Relaxed crystal structures

SrZr4(AsO4)6 (R-3), relaxed in r2SCAN:
{"group": "R-3", "cell": {"a": 8.992, "c": 24.058}, "sites": [["Sr", "3a", 0, 0, 0], ["Zr", "6c", 0, 0, 0.1469], ["Zr", "6c", 0, 0, 0.3561], ["As", "18f", 0.0073, 0.287, 0.7477], ["O", "18f", 0.0131, 0.1811, 0.0862], ["O", "18f", 0.002, 0.8111, 0.192], ["O", "18f", 0.0728, 0.2191, 0.4016], ["O", "18f", 0.0806, 0.216, 0.696]]}

BaSrHf2O6 (Imm2), relaxed in r2SCAN:
{"group": "Imm2", "cell": {"a": 5.855, "b": 8.244, "c": 5.864}, "sites": [["Sr", "2a", 0, 0, 0.495], ["Ba", "2b", 0, 0.5, 0.4868], ["Hf", "4d", 0, 0.2497, -0.0123], ["O", "2a", 0, 0, 0.0504], ["O", "2b", 0, 0.5, -0.0544], ["O", "8e", 0.2571, 0.2777, 0.2294]]}

BaSrHf2O6 (Cmcm), relaxed in r2SCAN:
{"group": "Cmcm", "cell": {"a": 8.255, "b": 8.309, "c": 8.254}, "sites": [["Ba", "4c", 0, 0.0044, 0.25], ["Sr", "4c", 0, 0.506, 0.25], ["Hf", "8d", 0.25, 0.25, 0], ["O", "8e", 0.2377, 0, 0], ["O", "8f", 0, 0.2682, 0.0349], ["O", "8g", 0.2145, 0.7436, 0.25]]}

RaSrHf2O6 (Cmcm), relaxed in r2SCAN:
{"group": "Cmcm", "cell": {"a": 8.329, "b": 8.347, "c": 8.311}, "sites": [["Ra", "4c", 0, 0.0019, 0.25], ["Sr", "4c", 0, 0.5053, 0.25], ["Hf", "8d", 0.25, 0.25, 0], ["O", "8e", 0.2488, 0, 0], ["O", "8f", 0, 0.2611, 0.0216], ["O", "8g", 0.2273, 0.7442, 0.25]]}

RaSrHf2O6 (Cmcm), relaxed in PBEsol:
{"group": "Cmcm", "cell": {"a": 8.28, "b": 8.315, "c": 8.265}, "sites": [["Ra", "4c", 0, 0.0032, 0.25], ["Sr", "4c", 0, 0.5068, 0.25], ["Hf", "8d", 0.25, 0.25, 0], ["O", "8e", 0.2438, 0, 0], ["O", "8f", 0, 0.2657, 0.0296], ["O", "8g", 0.2193, 0.7423, 0.25]]}

RaSrHf2O6 (Cmmm), relaxed in r2SCAN:
{"group": "Cmmm", "cell": {"a": 8.311, "b": 8.355, "c": 8.305}, "sites": [["Ra", "4i", 0, 0.2479, 0], ["Sr", "4j", 0, 0.243, 0.5], ["Hf", "8o", 0.2501, 0, 0.2566], ["O", "4g", 0.2663, 0, 0], ["O", "4h", 0.2136, 0, 0.5], ["O", "4k", 0, 0, 0.2353], ["O", "4l", 0, 0.5, 0.2859], ["O", "8m", 0.25, 0.25, 0.2624]]}

Ra2SrHf3O9 (Fmmm), relaxed in r2SCAN:
{"group": "Fmmm", "cell": {"a": 8.361, "b": 8.376, "c": 25.073}, "sites": [["Sr", "8h", 0, 0.2418, 0], ["Ra", "16m", 0, 0.2492, 0.1653], ["Hf", "16n", 0.2498, 0, 0.0807], ["Hf", "8d", 0.25, 0, 0.25], ["O", "8g", 0.2206, 0, 0], ["O", "16n", 0.2581, 0, 0.1656], ["O", "8i", 0, 0, 0.0852], ["O", "8i", 0, 0, 0.4265], ["O", "16j", 0.25, 0.25, 0.0788], ["O", "8i", 0, 0, 0.2476], ["O", "8f", 0.25, 0.25, 0.25]]}

Sr2ScTaO6 (P21/c), relaxed in r2SCAN:
{"group": "P2_1/n", "cell": {"a": 5.703, "b": 5.705, "c": 8.05, "beta": 89.95}, "sites": [["Sr", "4e", 0.0041, 0.52, 0.2499], ["Sc", "2a", 0, 0, 0], ["Ta", "2d", 0, 0, 0.5], ["O", "4e", -0.0601, -0.0098, 0.2569], ["O", "4e", 0.2312, 0.2825, 0.031], ["O", "4e", 0.2834, -0.2301, 0.0318]]}

Ra2SrHf3O9 (P21/c), relaxed in r2SCAN:
{"group": "P2_1/a", "cell": {"a": 5.914, "b": 5.913, "c": 25.066, "beta": 89.99}, "sites": [["Sr", "4e", 0.5157, -0.0026, 0.0814], ["Ra", "4e", 0.5008, -0.0011, 0.2463], ["Ra", "4e", 0.5001, -0.0002, 0.4155], ["Hf", "2a", 0, 0, 0], ["Hf", "4e", 0.0027, -0.0027, 0.1614], ["Hf", "4e", 0.0002, 0.0012, 0.3308], ["Hf", "2b", 0, 0, 0.5], ["O", "4e", -0.0098, -0.0547, 0.0807], ["O", "4e", -0.0002, 0.0127, 0.2464], ["O", "4e", 0.0001, -0.0028, 0.4154], ["O", "4e", 0.2829, 0.2173, 0.0091], ["O", "4e", 0.2513, 0.2488, 0.1544], ["O", "4e", -0.2514, -0.2488, 0.1656], ["O", "4e", 0.2499, 0.2503, 0.3319], ["O", "4e", -0.2496, -0.2503, 0.3297], ["O", "4e", 0.2501, 0.2499, 0.4996]]}

Ra2SrHf3O9 (P63/mmc), relaxed in r2SCAN:
{"group": "P6_3/mmc", "cell": {"a": 6.001, "c": 14.689}, "sites": [["Sr", "2b", 0, 0, 0.25], ["Ra", "4f", "1/3", "2/3", 0.1049], ["Hf", "2a", 0, 0, 0], ["Hf", "4f", "1/3", "2/3", 0.8484], ["O", "6h", 0.5156, 0.0312, 0.25], ["O", "12k", 0.8378, 0.6756, 0.0835]]}
